Relaxed point defects in MgV4O9 (P4/n)

Each is one defect in a periodic cell, named by the atoms that it adds and removes. Nearby atoms may have rearranged, and its site needn't be the most stable one. Unless it was free, the lattice is the bulk crystal's, which may come from another functional.

One V vacancy (Mg8O72V31, net moment 3 μB), relaxed in r2SCAN+U:
111
Lattice="-8.1647 -8.1647 0 8.1647 -8.1647 0 0 24.4941 9.6429" pbc="T T T"
O -1.974 -6.209 0.028
O 1.276 -12.814 0.1
O 6.13 -6.153 0.052
O -4.398 -5.308 0.137
O 0.336 -15.154 0.198
O -5.267 -7.791 0.15
O 2.886 -7.805 0.213
O 0.446 -7.085 0.215
O 3.726 -5.285 0.23
O 1.224 -4.507 0.229
V -4.388 -9.476 0.643
V 3.858 -9.48 0.63
V 0.289 -2.806 0.648
V -1.242 -8.018 0.696
V -2.748 -4.418 0.676
V 5.415 -4.359 0.683
V -1.306 0.264 0.654
Mg -5.998 -6.22 1.429
Mg 2.105 -6.087 1.5
O -1.425 -8.639 2.201
O -2.644 -4.015 2.235
O 5.65 -3.803 2.2
O -0.083 -2.554 2.199
O -3.851 -1.533 2.171
O 4.015 -1.5 2.234
O -1.494 -0.097 2.221
O -0.055 -5.531 2.523
O 4.102 1.405 2.539
O -0.087 2.736 2.54
O 2.592 3.699 2.489
O 1.409 -7.744 2.613
O 2.562 -4.246 2.611
O 1.506 0.256 2.596
O -4.146 1.476 2.596
Mg 5.809 -2.026 3.297
Mg -2.032 -1.919 3.267
O 1.887 6.167 3.486
V 2.7 4.418 3.924
V 1.391 7.739 3.983
V -0.34 -5.345 4.094
V 1.282 -0.193 4.137
V 4.359 1.284 4.125
V -0.334 2.894 4.113
V -3.825 1.266 4.162
V -5.438 4.352 4.16
O 6.892 4.537 4.547
O -0.4 -1.102 4.571
O -1.217 4.568 4.643
O -3.773 5.263 4.618
O 4.314 5.348 4.634
O -2.89 7.757 4.615
O -2.941 -0.37 4.693
O -0.239 7.036 4.667
O 2.001 -2.003 4.805
O -2.077 2.093 4.776
O 6.089 2.056 4.787
O 3.641 2.93 4.905
O 2.858 8.377 4.912
O 2.886 0.409 5.049
O 0.397 1.292 4.996
O -4.548 2.86 5.032
O -7.061 3.747 5.017
O 1.186 3.836 4.951
O 0.389 9.412 4.983
V 5.305 3.814 5.412
V -7.968 5.435 5.429
V -1.301 0.362 5.483
V -2.833 3.804 5.483
V -4.387 6.886 5.507
V -1.251 8.494 5.467
V 0.298 5.449 5.608
V 3.714 6.759 5.645
O 2.129 6.157 5.971
Mg 2.084 2.228 6.248
Mg 1.839 10.325 6.341
O -3.931 6.652 7.038
O -1.458 8.186 7.029
O -2.678 12.243 6.976
O 5.535 12.269 7.05
O -0.256 13.764 6.965
O -0.335 5.549 7.087
O 4.494 6.682 7.053
O -1.425 16.426 7.054
O 1.483 8.475 7.426
O -4.292 9.642 7.424
O 4.08 9.573 7.365
O -7.923 10.708 7.449
O -5.556 12.085 7.431
O 2.565 12.123 7.399
O 0.054 10.865 7.533
O 1.451 16.106 7.534
Mg 6.069 14.239 8.136
Mg -1.908 14.196 8.196
V 1.27 7.917 8.927
V -3.734 17.575 8.925
V -5.356 12.495 8.976
V 2.807 12.506 8.954
V 4.344 17.61 8.958
V -0.216 19.032 8.995
V -0.211 11.076 9.111
V 1.272 15.835 9.088
O -1.264 12.505 9.303
O -0.371 15.155 9.33
O -3.696 13.416 9.441
O 4.529 13.39 9.419
O 5.281 15.935 9.37
O -1.141 20.712 9.449
O -0.388 23.288 9.41
O 2.196 14.299 9.531
O -2.875 15.893 9.475
O -6.128 14.281 9.566
